Relaxed structures from a DFT study of Ti substituting for Ni at the (110) twin boundary in MnP-type NiSi

They can include metastable forms and reference structures, such as a clean host or a free molecule. Learned potentials proposed many of the starting structures, and made any amorphous part.

A periodic cell (Ni47Si48Ti), relaxed in r2SCAN:
96
Lattice="10.2221 0 0 0 10.034 0 0 0 11.1379" pbc="T T T"
Si 0.905 4.22 0.423
Si 0.905 7.487 0.423
Si 0.894 0.838 0.514
Si 6.013 0.837 0.469
Si 6.005 4.193 0.454
Si 6.007 7.515 0.453
Ni 2.52 2.534 1.033
Ni 7.591 2.55 1.016
Ni 2.521 9.175 1.034
Ni 7.591 9.158 1.016
Ni 2.516 5.856 1.052
Ni 7.62 5.853 1.07
Ni 5.056 2.516 1.726
Ni 10.188 2.585 1.685
Ni 5.079 5.855 1.74
Ni 10.166 5.853 1.733
Ni 10.188 9.122 1.683
Ni 5.056 9.192 1.726
Si 8.462 0.837 2.199
Si 3.455 0.838 2.294
Si 3.495 4.212 2.318
Si 8.568 4.175 2.338
Si 3.493 7.498 2.321
Si 8.569 7.532 2.337
Si 6.74 2.53 3.237
Si 1.767 2.682 3.208
Si 1.765 9.029 3.209
Si 6.741 9.178 3.237
Si 1.579 5.855 3.254
Si 6.755 5.854 3.267
Ti 0.163 0.838 3.655
Ni 5.134 0.836 3.835
Ni 5.162 4.179 3.846
Ni 5.162 7.53 3.846
Ni 0.03 4.095 3.863
Ni 0.029 7.613 3.864
Ni 2.595 0.839 4.471
Ni 7.678 0.838 4.463
Ni 7.704 4.187 4.536
Ni 7.705 7.52 4.536
Ni 2.618 4.279 4.553
Ni 2.618 7.431 4.553
Si 4.178 2.516 5.113
Si 4.25 5.855 5.133
Si 9.321 5.854 5.088
Si 4.178 9.194 5.113
Si 9.291 2.476 5.186
Si 9.292 9.234 5.186
Si 6.021 0.837 6.023
Si 6.023 4.168 6.047
Si 6.024 7.541 6.047
Si 0.884 0.837 6.081
Si 0.909 4.184 6.054
Si 0.909 7.525 6.055
Ni 2.503 2.509 6.637
Ni 2.524 5.855 6.633
Ni 7.622 5.853 6.62
Ni 2.502 9.201 6.637
Ni 7.609 2.507 6.652
Ni 7.61 9.203 6.652
Ni 5.066 2.498 7.31
Ni 5.069 5.855 7.308
Ni 10.177 5.854 7.3
Ni 5.066 9.211 7.31
Ni 10.171 2.531 7.366
Ni 10.171 9.177 7.366
Si 3.455 0.838 7.902
Si 8.582 0.838 7.915
Si 3.468 4.177 7.889
Si 8.565 4.194 7.896
Si 3.469 7.533 7.888
Si 8.564 7.515 7.895
Si 1.639 2.512 8.846
Si 6.74 2.502 8.838
Si 1.644 5.854 8.801
Si 6.751 5.854 8.815
Si 1.638 9.197 8.845
Si 6.741 9.206 8.837
Ni 0.029 0.839 9.445
Ni 5.139 0.837 9.414
Ni 0.033 4.206 9.389
Ni 5.146 4.188 9.4
Ni 0.033 7.503 9.389
Ni 5.147 7.52 9.4
Ni 2.578 0.837 10.111
Ni 7.705 0.837 10.107
Ni 2.601 4.197 10.08
Ni 7.69 4.184 10.084
Ni 2.6 7.512 10.079
Ni 7.691 7.524 10.084
Si 4.194 2.519 10.662
Si 9.31 2.54 10.669
Si 4.194 5.854 10.671
Si 9.283 5.854 10.663
Si 4.195 9.19 10.662
Si 9.309 9.169 10.668

A periodic cell (Ni71Si72Ti), relaxed in r2SCAN with the first 24 atoms held:
144
Lattice="5.5689 6.1081 0 -5.5689 6.1081 0 0 0 25.0817" pbc="T T T"
Ni -0.311 5.533 0.007
Ni -0.311 11.641 0.007
Si -0.963 3.313 0.412
Si -0.963 9.421 0.412
Si -1.763 7.01 0.972
Si 3.806 7.011 0.972
Ni 0.387 1.621 1.335
Ni -2.457 4.832 1.305
Ni 3.112 4.832 1.305
Ni 0.387 7.729 1.335
Si -4.619 5.471 1.932
Si 0.95 5.47 1.932
Si -1.834 2.417 23.15
Si -1.834 8.524 23.15
Ni -2.398 4.675 23.747
Ni 3.171 4.675 23.747
Ni 0.327 1.778 23.777
Ni 0.327 7.886 23.777
Si 1.022 3.957 24.109
Si 1.022 10.065 24.109
Si -3.747 6.367 24.67
Si 1.822 6.367 24.67
Ni -3.096 8.587 25.075
Ni 2.473 8.587 25.075
Si 1.894 3.079 2.237
Si 1.889 9.191 2.23
Ni -0.342 3.756 2.728
Ni -0.348 9.868 2.725
Ni -3.111 6.897 2.86
Ni 2.459 6.899 2.857
Si -0.9 1.53 3.267
Si -0.905 7.641 3.269
Si -1.844 5.164 3.621
Si 3.714 5.162 3.624
Ni -2.437 2.936 4.181
Ni -5.222 5.917 4.152
Ni 0.347 5.919 4.152
Ni -2.441 9.046 4.198
Si 0.943 3.663 4.647
Si 0.948 9.763 4.631
Si -3.706 7.336 5.082
Si 1.856 7.34 5.078
Ni -0.333 1.962 5.52
Ni -3.118 5.081 5.548
Ni -0.34 8.072 5.52
Ni 2.445 5.08 5.566
Si 4.626 5.797 6.035
Si -0.912 5.792 6.065
Si -1.861 3.361 6.438
Si -1.873 9.462 6.475
Ni 0.33 10.193 6.905
Ni 0.35 4.077 6.956
Ni -2.418 7.201 6.987
Ni 3.123 7.199 6.985
Si 0.953 1.821 7.427
Si 0.936 7.943 7.423
Si -3.743 5.51 7.816
Si 1.873 5.474 7.871
Ni -0.306 6.222 8.32
Ni 5.198 6.227 8.266
Ni 2.428 9.378 8.346
Ni 2.481 3.191 8.436
Si -0.965 4.015 8.853
Si -0.892 10.099 8.887
Si 3.696 7.67 9.23
Si -1.795 7.605 9.293
Ni 0.3 2.301 9.599
Ni -2.494 5.408 9.733
Ni 0.398 8.365 9.655
Ni 3.183 5.446 9.763
Si -4.79 6.019 10.205
Si 0.926 6.111 10.316
Si 1.833 3.808 10.579
Si 1.867 9.8 10.612
Ni -0.308 4.311 11.169
Ni 2.466 7.547 11.209
Ni -0.328 10.405 11.233
Ti -3.318 7.552 11.358
Si -0.923 2.134 11.542
Si -0.958 8.243 11.574
Si -1.678 5.809 12.035
Si 3.765 5.835 12.122
Ni -2.418 3.609 12.528
Ni 0.272 0.558 12.636
Ni 3.085 3.627 12.558
Ni 0.39 6.741 12.601
Si 0.986 8.986 12.966
Si 0.921 2.885 13.134
Si -3.679 5.33 13.45
Si 1.824 5.278 13.565
Ni -0.387 4.585 13.893
Ni 2.467 7.474 13.915
Ni -0.336 10.672 13.905
Ni -3.172 7.557 14.091
Si -0.97 6.837 14.471
Si 4.62 6.816 14.534
Si -1.88 3.105 14.815
Si -1.849 9.26 14.816
Ni 0.345 8.547 15.291
Ni 0.319 2.442 15.383
Ni -2.45 5.393 15.425
Ni 3.114 5.409 15.478
Si 0.92 10.771 15.819
Si 0.905 4.668 15.852
Si 1.826 7.134 16.214
Si -3.751 7.091 16.281
Ni -0.359 6.369 16.729
Ni 2.44 3.224 16.757
Ni 5.217 6.351 16.757
Ni 2.424 9.355 16.762
Si -0.98 2.504 17.25
Si -0.938 8.611 17.226
Si -1.863 4.944 17.652
Si 3.713 4.917 17.671
Ni 0.334 4.187 18.097
Ni 0.339 10.306 18.107
Ni -2.442 7.195 18.173
Ni 3.106 7.177 18.152
Si 0.913 6.455 18.636
Si -4.642 6.461 18.653
Si 1.848 2.791 19.028
Si 1.846 8.895 19.022
Ni -0.346 2.064 19.528
Ni -0.343 8.173 19.528
Ni 2.433 5.049 19.567
Ni -3.13 5.051 19.569
Si -0.939 4.317 20.003
Si -0.939 10.425 20.009
Si 3.724 6.741 20.446
Si -1.839 6.742 20.454
Ni -2.444 2.886 20.925
Ni -5.228 6.014 20.899
Ni 0.341 6.015 20.896
Ni -2.444 8.998 20.929
Si 0.934 2.13 21.463
Si 0.935 8.238 21.458
Si -3.695 4.6 21.818
Si 1.87 4.602 21.819
Ni -0.335 3.857 22.223
Ni -0.334 9.963 22.225
Ni -3.137 6.824 22.359
Ni 2.432 6.825 22.357
Si -0.899 6.141 22.852
Si 4.668 6.142 22.852

A periodic cell (Ni71Si72Ti), relaxed in r2SCAN with the first 24 atoms held:
144
Lattice="5.5689 6.1081 0 -5.5689 6.1081 0 0 0 25.0817" pbc="T T T"
Ni -0.311 5.533 0.007
Ni -0.311 11.641 0.007
Si -0.963 3.313 0.412
Si -0.963 9.421 0.412
Si -1.763 7.01 0.972
Si 3.806 7.011 0.972
Ni 0.387 1.621 1.335
Ni -2.457 4.832 1.305
Ni 3.112 4.832 1.305
Ni 0.387 7.729 1.335
Si -4.619 5.471 1.932
Si 0.95 5.47 1.932
Si -1.834 2.417 23.15
Si -1.834 8.524 23.15
Ni -2.398 4.675 23.747
Ni 3.171 4.675 23.747
Ni 0.327 1.778 23.777
Ni 0.327 7.886 23.777
Si 1.022 3.957 24.109
Si 1.022 10.065 24.109
Si -3.747 6.367 24.67
Si 1.822 6.367 24.67
Ni -3.096 8.587 25.075
Ni 2.473 8.587 25.075
Si 1.896 3.083 2.236
Si 1.889 9.195 2.228
Ni -0.338 3.767 2.728
Ni -0.344 9.878 2.727
Ni -3.109 6.909 2.863
Ni 2.461 6.911 2.854
Si -0.898 1.541 3.263
Si -0.901 7.656 3.263
Si -1.829 5.186 3.616
Si 3.733 5.187 3.622
Ni 0.363 5.947 4.149
Ni -2.422 2.962 4.177
Ni -5.21 5.945 4.161
Ni -2.425 9.073 4.193
Si 0.967 3.699 4.637
Si 0.969 9.798 4.624
Si -3.703 7.377 5.08
Si 1.868 7.376 5.076
Ni -0.314 1.994 5.513
Ni -3.098 5.127 5.544
Ni -0.327 8.113 5.508
Ni 2.472 5.127 5.561
Si -0.904 5.854 6.056
Si 4.663 5.854 6.07
Si -1.803 3.421 6.404
Si -1.826 9.531 6.455
Ni 0.379 4.143 6.918
Ni 0.373 10.258 6.9
Ni -2.419 7.266 6.967
Ni 3.158 7.255 6.977
Si 0.945 1.886 7.447
Si 0.954 7.998 7.412
Si -3.687 5.565 7.84
Si 1.867 5.571 7.86
Ni -0.302 6.314 8.308
Ni 2.497 9.413 8.267
Ni 2.452 3.318 8.357
Ni 5.261 6.287 8.365
Si -0.923 10.175 8.824
Si -0.886 4.07 8.851
Si -1.842 7.738 9.227
Si 3.695 7.702 9.249
Ni 0.336 8.454 9.645
Ni 0.344 2.354 9.681
Ni -2.326 5.534 9.717
Ni 3.137 5.472 9.784
Si -4.536 6.2 10.245
Si 0.887 6.146 10.283
Si 2.003 9.858 10.415
Si 1.869 3.774 10.628
Ni -0.345 4.383 11.214
Ni -3.124 7.642 11.191
Ni 2.367 7.619 11.174
Ti -0.162 10.487 11.421
Si -1.051 2.227 11.557
Si -0.95 8.176 11.597
Si -1.874 5.874 12.136
Si 3.602 5.941 12.145
Ni -2.596 3.661 12.503
Ni 0.236 0.615 12.554
Ni 3.087 3.615 12.583
Ni 0.279 6.56 12.576
Si 0.941 2.798 12.961
Si 0.866 8.796 13.098
Si -3.906 5.221 13.493
Si 1.73 5.133 13.579
Ni 2.421 7.334 13.834
Ni -0.435 4.456 13.897
Ni -3.155 7.368 13.865
Ni -0.475 10.633 14.012
Si -0.984 6.741 14.481
Si 4.558 6.76 14.503
Si -1.961 3.016 14.77
Si -1.94 9.114 14.816
Ni 0.299 2.333 15.295
Ni -2.507 5.294 15.381
Ni 0.307 8.425 15.352
Ni 3.06 5.309 15.467
Si 0.854 4.555 15.848
Si 0.893 10.668 15.849
Si -3.746 7.036 16.194
Si 1.807 7.026 16.225
Ni -0.394 6.282 16.724
Ni 5.189 6.273 16.718
Ni 2.397 3.144 16.771
Ni 2.406 9.257 16.763
Si -0.981 2.428 17.21
Si -0.986 8.538 17.24
Si -1.906 4.868 17.631
Si 3.679 4.852 17.664
Ni 0.3 4.134 18.089
Ni 3.09 7.116 18.146
Ni 0.313 10.243 18.099
Ni -2.486 7.124 18.159
Si -4.678 6.405 18.626
Si 0.887 6.401 18.636
Si 1.824 2.742 19.026
Si 1.834 8.842 19.026
Ni -0.365 2.018 19.509
Ni -0.362 8.129 19.523
Ni -3.152 5.008 19.557
Ni 2.416 5.009 19.568
Si -0.954 4.281 20
Si -0.95 10.389 20.01
Si -1.864 6.705 20.445
Si 3.705 6.709 20.442
Ni -2.458 2.86 20.927
Ni -5.244 5.99 20.893
Ni 0.324 5.987 20.895
Ni -2.459 8.965 20.926
Si 0.913 2.107 21.451
Si 0.918 8.215 21.458
Si -3.699 4.588 21.814
Si 1.868 4.585 21.817
Ni -0.338 3.846 22.224
Ni -0.337 9.954 22.225
Ni -3.144 6.817 22.36
Ni 2.428 6.814 22.359
Si -0.903 6.138 22.85
Si 4.668 6.138 22.851

A periodic cell (Ni71Si72Ti), relaxed in r2SCAN with the first 24 atoms held:
144
Lattice="5.5689 6.1081 0 -5.5689 6.1081 0 0 0 25.0817" pbc="T T T"
Ni -0.311 5.533 0.007
Ni -0.311 11.641 0.007
Si -0.963 3.313 0.412
Si -0.963 9.421 0.412
Si -1.763 7.01 0.972
Si 3.806 7.011 0.972
Ni 0.387 1.621 1.335
Ni -2.457 4.832 1.305
Ni 3.112 4.832 1.305
Ni 0.387 7.729 1.335
Si -4.619 5.471 1.932
Si 0.95 5.47 1.932
Si -1.834 2.417 23.15
Si -1.834 8.524 23.15
Ni -2.398 4.675 23.747
Ni 3.171 4.675 23.747
Ni 0.327 1.778 23.777
Ni 0.327 7.886 23.777
Si 1.022 3.957 24.109
Si 1.022 10.065 24.109
Si -3.747 6.367 24.67
Si 1.822 6.367 24.67
Ni -3.096 8.587 25.075
Ni 2.473 8.587 25.075
Si 1.888 3.084 2.238
Si 1.887 9.193 2.237
Ni -0.345 3.762 2.739
Ni -0.35 9.873 2.73
Ni -3.112 6.903 2.863
Ni 2.454 6.902 2.864
Si -0.912 1.533 3.261
Si -0.905 7.648 3.271
Si -1.844 5.174 3.632
Si 3.715 5.171 3.642
Ni -2.446 2.947 4.191
Ni -5.23 5.92 4.158
Ni 0.347 5.928 4.158
Ni -2.444 9.056 4.196
Si 0.944 9.778 4.646
Si 0.937 3.684 4.665
Si -3.717 7.35 5.077
Si 1.855 7.349 5.096
Ni -0.364 1.984 5.493
Ni -0.342 8.081 5.524
Ni -3.116 5.095 5.56
Ni 2.441 5.094 5.584
Si -0.91 5.788 6.077
Si 4.642 5.827 6.086
Si -1.882 3.364 6.467
Si -1.844 9.493 6.455
Ni 0.351 10.224 6.936
Ni 0.316 4.061 7.017
Ni -2.425 7.209 6.98
Ni 3.102 7.203 7.021
Si 0.955 1.833 7.337
Si 0.892 7.942 7.454
Si -3.693 5.512 7.871
Si 1.821 5.511 7.887
Ni 2.477 3.272 8.364
Ni -0.381 6.223 8.35
Ni 5.284 6.23 8.357
Ni 2.399 9.36 8.37
Si -0.927 10.111 8.87
Si -0.949 3.959 8.955
Si -1.941 7.624 9.293
Si 3.7 7.695 9.284
Ni 0.279 8.345 9.681
Ti 0.561 2.124 9.818
Ni -2.452 5.369 9.812
Ni 3.18 5.491 9.756
Si 0.877 6.076 10.285
Si -4.671 5.845 10.382
Si 1.838 9.718 10.623
Si 2.039 3.829 10.692
Ni 2.327 7.51 11.246
Ni -0.24 4.303 11.272
Ni -3.097 7.406 11.313
Ni -0.374 10.316 11.27
Si -1.142 2.137 11.601
Si -1.014 8.163 11.613
Si 3.734 5.792 12.107
Si -1.767 5.757 12.164
Ni 0.296 0.585 12.492
Ni -2.505 3.601 12.585
Ni 3.151 3.593 12.638
Ni 0.335 6.627 12.578
Si 0.989 2.784 12.833
Si 0.931 8.876 12.997
Si -3.809 5.236 13.512
Si 1.776 5.17 13.535
Ni -0.379 4.47 13.881
Ni -3.099 7.405 13.88
Ni 2.461 7.375 13.871
Ni -0.37 10.604 13.904
Si -0.923 6.743 14.494
Si 4.641 6.751 14.454
Si -1.882 3.019 14.799
Si -1.86 9.127 14.838
Ni 0.348 2.35 15.265
Ni 0.354 8.457 15.32
Ni -2.444 5.326 15.406
Ni 3.127 5.319 15.4
Si 0.907 4.574 15.826
Si 0.923 10.69 15.823
Si 1.866 7.044 16.194
Si -3.711 7.059 16.181
Ni -0.334 6.298 16.724
Ni 5.234 6.3 16.704
Ni 2.439 3.171 16.758
Ni 2.451 9.28 16.752
Si -0.927 2.446 17.195
Si -0.941 8.554 17.224
Si -1.85 4.878 17.636
Si 3.718 4.884 17.635
Ni 0.347 4.147 18.087
Ni -2.446 7.132 18.137
Ni 3.133 7.138 18.133
Ni 0.348 10.256 18.083
Si -4.642 6.419 18.616
Si 0.935 6.419 18.629
Si 1.863 2.747 19.017
Si 1.866 8.855 19.014
Ni -0.333 2.03 19.503
Ni -3.122 5.018 19.549
Ni -0.333 8.136 19.509
Ni 2.45 5.018 19.554
Si -0.923 4.288 19.995
Si -0.922 10.395 19.994
Si -1.84 6.716 20.436
Si 3.731 6.72 20.433
Ni -2.436 2.87 20.921
Ni -5.222 5.997 20.884
Ni 0.347 5.996 20.89
Ni -2.436 8.976 20.922
Si 0.934 2.114 21.449
Si 0.936 8.223 21.45
Si -3.688 4.59 21.809
Si 1.881 4.587 21.811
Ni -0.327 3.846 22.221
Ni -0.327 9.954 22.22
Ni -3.131 6.816 22.351
Ni 2.44 6.815 22.351
Si -0.895 6.137 22.847
Si 4.676 6.136 22.843

A periodic cell (Ni71Si72Ti), relaxed in r2SCAN with the first 24 atoms held:
144
Lattice="5.5689 6.1081 0 -5.5689 6.1081 0 0 0 25.0817" pbc="T T T"
Ni -0.311 5.533 0.007
Ni -0.311 11.641 0.007
Si -0.963 3.313 0.412
Si -0.963 9.421 0.412
Si -1.763 7.01 0.972
Si 3.806 7.011 0.972
Ni 0.387 1.621 1.335
Ni -2.457 4.832 1.305
Ni 3.112 4.832 1.305
Ni 0.387 7.729 1.335
Si -4.619 5.471 1.932
Si 0.95 5.47 1.932
Si -1.834 2.417 23.15
Si -1.834 8.524 23.15
Ni -2.398 4.675 23.747
Ni 3.171 4.675 23.747
Ni 0.327 1.778 23.777
Ni 0.327 7.886 23.777
Si 1.022 3.957 24.109
Si 1.022 10.065 24.109
Si -3.747 6.367 24.67
Si 1.822 6.367 24.67
Ni -3.096 8.587 25.075
Ni 2.473 8.587 25.075
Si 1.888 3.082 2.235
Si 1.892 9.188 2.231
Ni -0.345 3.757 2.727
Ni -0.351 9.872 2.72
Ni -3.114 6.896 2.861
Ni 2.459 6.898 2.864
Si -0.9 1.53 3.274
Si -0.904 7.637 3.262
Si -1.847 5.164 3.626
Si 3.709 5.162 3.634
Ni -2.435 2.936 4.188
Ni -5.232 5.915 4.167
Ni 0.347 5.919 4.158
Ni -2.443 9.045 4.183
Si 0.961 9.758 4.607
Si 0.936 3.661 4.651
Si -3.715 7.343 5.082
Si 1.873 7.331 5.107
Ni -0.348 1.963 5.54
Ni -0.331 8.066 5.5
Ni -3.119 5.088 5.56
Ni 2.433 5.083 5.578
Si -0.931 5.808 6.056
Si 4.624 5.811 6.073
Si -1.844 9.478 6.422
Si -1.886 3.346 6.45
Ni 0.311 4.085 6.945
Ni 0.375 10.205 6.851
Ni -2.428 7.225 6.987
Ni 3.091 7.154 7.067
Si 0.955 1.845 7.434
Si 0.894 7.931 7.443
Si -3.732 5.538 7.853
Si 1.796 5.465 7.944
Ni -0.393 6.212 8.327
Ni 5.261 6.258 8.306
Ni 2.386 9.406 8.34
Ni 2.491 3.239 8.36
Si -0.834 10.028 8.757
Si -0.959 4.012 8.894
Si 3.692 7.787 9.212
Si -1.891 7.62 9.284
Ni 0.302 2.252 9.67
Ni 0.335 8.327 9.69
Ni -2.487 5.403 9.799
Ti 3.324 5.449 10.007
Si 0.849 6.035 10.303
Si -4.742 6.056 10.318
Si 1.765 3.654 10.599
Si 1.822 9.787 10.625
Ni -0.405 4.294 11.23
Ni -3.203 7.518 11.211
Ni 2.392 7.538 11.226
Ni -0.261 10.423 11.395
Si -1.038 2.097 11.584
Si -1.049 8.275 11.566
Si -1.846 5.836 12.12
Ni 3.078 3.688 12.51
Si 3.801 5.903 12.455
Ni 0.278 6.691 12.547
Ni 0.352 0.606 12.618
Ni -2.482 3.602 12.555
Si 0.96 2.82 12.954
Si 0.941 8.908 12.967
Si -3.781 5.206 13.543
Si 1.702 5.218 13.544
Ni -0.411 4.501 13.883
Ni -3.102 7.414 13.866
Ni 2.454 7.399 13.884
Ni -0.377 10.635 13.946
Si -0.952 6.771 14.481
Si 4.639 6.802 14.557
Si -1.9 3.056 14.809
Si -1.892 9.16 14.782
Ni 0.357 2.386 15.298
Ni 0.347 8.478 15.298
Ni -2.445 5.342 15.437
Ni 3.107 5.342 15.413
Si 0.893 4.602 15.837
Si 0.925 10.708 15.853
Si -3.707 7.078 16.194
Si 1.848 7.072 16.208
Ni 2.441 3.192 16.747
Ni -0.345 6.327 16.726
Ni 5.229 6.314 16.737
Ni 2.445 9.295 16.77
Si -0.937 2.467 17.221
Si -0.942 8.581 17.211
Si 3.708 4.895 17.646
Si -1.853 4.901 17.655
Ni 0.344 4.172 18.093
Ni -2.444 7.16 18.143
Ni 3.124 7.154 18.148
Ni 0.342 10.275 18.098
Si -4.637 6.441 18.634
Si 0.927 6.439 18.631
Si 1.86 2.768 19.016
Si 1.858 8.873 19.026
Ni -0.335 2.048 19.517
Ni -0.337 8.155 19.512
Ni -3.125 5.035 19.562
Ni 2.443 5.036 19.561
Si -0.929 4.304 20.002
Si -0.931 10.411 20.002
Si -1.839 6.732 20.441
Si 3.73 6.732 20.442
Ni -2.438 2.879 20.927
Ni -5.224 6.006 20.892
Ni 0.345 6.007 20.893
Ni -2.439 8.986 20.922
Si 0.938 2.123 21.454
Si 0.935 8.231 21.454
Si -3.693 4.594 21.816
Si 1.878 4.594 21.815
Ni -0.33 3.851 22.222
Ni -0.331 9.96 22.222
Ni -3.133 6.819 22.353
Ni 2.436 6.82 22.354
Si -0.897 6.139 22.848
Si 4.672 6.138 22.848

A periodic cell (Ni71Si72Ti), relaxed in r2SCAN with the first 24 atoms held:
144
Lattice="5.5689 6.1081 0 -5.5689 6.1081 0 0 0 25.0817" pbc="T T T"
Ni -0.311 5.533 0.007
Ni -0.311 11.641 0.007
Si -0.963 3.313 0.412
Si -0.963 9.421 0.412
Si -1.763 7.01 0.972
Si 3.806 7.011 0.972
Ni 0.387 1.621 1.335
Ni -2.457 4.832 1.305
Ni 3.112 4.832 1.305
Ni 0.387 7.729 1.335
Si -4.619 5.471 1.932
Si 0.95 5.47 1.932
Si -1.834 2.417 23.15
Si -1.834 8.524 23.15
Ni -2.398 4.675 23.747
Ni 3.171 4.675 23.747
Ni 0.327 1.778 23.777
Ni 0.327 7.886 23.777
Si 1.022 3.957 24.109
Si 1.022 10.065 24.109
Si -3.747 6.367 24.67
Si 1.822 6.367 24.67
Ni -3.096 8.587 25.075
Ni 2.473 8.587 25.075
Si 1.891 3.081 2.235
Si 1.89 9.19 2.233
Ni -0.342 3.756 2.727
Ni -0.342 9.865 2.733
Ni -3.109 6.896 2.855
Ni 2.462 6.896 2.852
Si -0.9 1.528 3.266
Si -0.9 7.636 3.265
Si -1.847 5.161 3.626
Si 3.718 5.161 3.633
Ni 0.354 5.912 4.15
Ni -2.435 2.937 4.184
Ni -5.223 5.91 4.155
Ni -2.437 9.042 4.187
Si 0.949 3.66 4.647
Si 0.946 9.768 4.653
Si -3.716 7.333 5.068
Si 1.875 7.329 5.064
Ni -0.334 1.953 5.517
Ni -0.335 8.065 5.509
Ni -3.115 5.071 5.57
Ni 2.461 5.072 5.579
Si -0.912 5.78 6.046
Si 4.665 5.78 6.072
Si -1.842 3.356 6.445
Si -1.856 9.46 6.455
Ni 0.357 4.073 6.943
Ni -2.435 7.187 6.949
Ni 3.152 7.188 6.978
Ni 0.336 10.166 6.978
Si 0.933 1.81 7.429
Si 0.981 7.899 7.365
Si -3.714 5.495 7.869
Si 1.888 5.48 7.91
Ni -0.305 6.2 8.279
Ni 5.233 6.215 8.337
Ni 2.468 9.347 8.345
Ni 2.437 3.234 8.357
Si -0.924 3.994 8.875
Si -0.945 10.11 8.928
Si -1.85 7.613 9.152
Si 3.675 7.595 9.255
Ni 0.415 8.372 9.506
Ni 0.31 2.251 9.645
Ni -2.41 5.413 9.765
Ni 3.117 5.359 9.9
Si -4.629 6.119 10.296
Si 0.882 6.097 10.294
Si 1.776 3.652 10.63
Si 1.83 9.836 10.578
Ni -3.067 7.536 11.118
Ni -0.379 4.359 11.21
Ni 2.379 7.594 11.174
Ni -0.271 10.513 11.197
Si -0.854 8.2 11.305
Si -1.037 2.195 11.554
Si -1.825 5.889 12.115
Si 3.777 5.977 12.144
Ni -2.514 3.68 12.531
Ni 0.307 6.729 12.545
Ni 0.337 0.681 12.578
Ti -2.257 9.68 12.624
Si 0.9 2.914 12.998
Si 0.861 9.017 12.965
Si 1.76 5.295 13.464
Si -3.768 5.31 13.57
Ni -0.44 4.603 13.905
Ni -3.117 7.513 13.932
Ni 2.403 7.524 13.885
Ni -0.33 10.715 13.997
Si -0.951 6.856 14.47
Si 4.592 6.855 14.48
Si -1.916 3.137 14.799
Si -1.858 9.208 15.022
Ni 0.31 2.438 15.32
Ni 0.347 8.541 15.345
Ni 3.087 5.365 15.354
Ni -2.441 5.442 15.466
Si 0.884 4.656 15.832
Si 0.954 10.782 15.878
Si -3.746 7.141 16.234
Si 1.857 7.104 16.198
Ni -0.347 6.372 16.735
Ni 5.2 6.362 16.72
Ni 2.391 3.252 16.844
Ni 2.439 9.34 16.776
Si -0.957 2.51 17.233
Si -0.954 8.608 17.271
Si 3.7 4.957 17.638
Si -1.855 4.942 17.665
Ni 0.328 4.205 18.116
Ni 0.331 10.309 18.113
Ni -2.465 7.187 18.178
Ni 3.115 7.196 18.163
Si -4.664 6.464 18.634
Si 0.926 6.472 18.628
Si 1.846 8.907 19.033
Si 1.825 2.784 19.061
Ni -0.356 2.069 19.533
Ni -0.346 8.175 19.532
Ni -3.142 5.059 19.571
Ni 2.432 5.055 19.555
Si -0.949 4.324 20.011
Si -0.947 10.43 20.01
Si 3.718 6.744 20.449
Si -1.847 6.745 20.454
Ni -2.448 2.894 20.932
Ni -5.237 6.02 20.896
Ni 0.339 6.02 20.888
Ni -2.446 9.001 20.936
Si 0.928 2.133 21.467
Si 0.931 8.243 21.463
Si -3.704 4.606 21.819
Si 1.867 4.607 21.816
Ni -0.338 3.862 22.227
Ni -0.339 9.97 22.23
Ni -3.141 6.826 22.36
Ni 2.428 6.827 22.358
Si -0.901 6.143 22.849
Si 4.664 6.145 22.851
